Relaxed point defects in ZnNi3 (Pm-3m)

Each is one defect in a periodic cell, named by the atoms that it adds and removes. Nearby atoms may have rearranged, and its site needn't be the most stable one. Unless it was free, the lattice is the bulk crystal's, which may come from another functional.

One Ni vacancy (Ni47Zn16, net moment 23.2 μB), relaxed in r2SCAN:
63
Lattice="-7.0647 -7.0647 0 0 7.0647 7.0647 -7.0647 0 -7.0647" pbc="T T T"
Ni -12.335 -3.542 -5.299
Ni -7.065 -1.741 -5.299
Zn -7.065 0.051 -3.583
Ni -12.335 -5.299 -3.542
Zn -10.579 -3.527 -3.527
Zn -7.065 -3.528 -3.528
Ni -12.373 -1.777 -3.531
Ni -8.821 -1.755 -3.531
Ni -5.308 -1.755 -3.531
Ni -12.373 -3.531 -1.777
Ni -8.821 -3.531 -1.755
Ni -5.308 -3.531 -1.755
Ni -10.597 -1.766 -1.766
Ni -7.065 -1.766 -1.766
Ni -3.532 -1.766 -1.766
Ni -12.373 -0.001 -1.755
Ni -8.821 -0.001 -1.777
Ni -5.308 -0.001 -1.777
Ni -1.757 -0.001 -1.755
Ni -7.065 1.766 -1.791
Ni -3.532 1.766 -1.766
Ni -7.065 -5.299 -1.741
Ni -12.373 -1.755 -0.001
Ni -8.821 -1.777 -0.001
Ni -5.308 -1.777 -0.001
Ni -1.757 -1.755 -0.001
Zn -10.579 -0.005 -0.005
Zn -7.065 -0.004 -0.004
Zn -3.551 -0.005 -0.005
Ni -12.335 1.766 0.01
Ni -8.817 1.766 -0.004
Ni -5.312 1.766 -0.004
Ni -1.795 1.766 0.01
Zn -10.579 3.538 -0.005
Zn -7.065 3.537 -0.004
Zn -3.551 3.538 -0.005
Zn -7.065 -3.583 0.051
Zn 0 0.051 0.051
Ni -7.065 -1.791 1.766
Ni -3.532 -1.766 1.766
Ni -12.335 0.01 1.766
Ni -8.817 -0.004 1.766
Ni -5.312 -0.004 1.766
Ni -1.795 0.01 1.766
Ni -10.577 1.766 1.766
Ni -7.065 1.766 1.766
Ni -3.553 1.766 1.766
Ni -8.817 3.536 1.766
Ni -5.312 3.536 1.766
Ni -1.795 3.522 1.766
Ni -3.532 5.299 1.766
Zn -10.579 -0.005 3.538
Zn -7.065 -0.004 3.537
Zn -3.551 -0.005 3.538
Ni -8.817 1.766 3.536
Ni -5.312 1.766 3.536
Ni -1.795 1.766 3.522
Zn -3.551 3.538 3.538
Zn 0 3.481 3.481
Ni -1.757 5.288 3.534
Ni -3.532 1.766 5.299
Ni -1.757 3.534 5.288
Ni 0 5.299 5.299
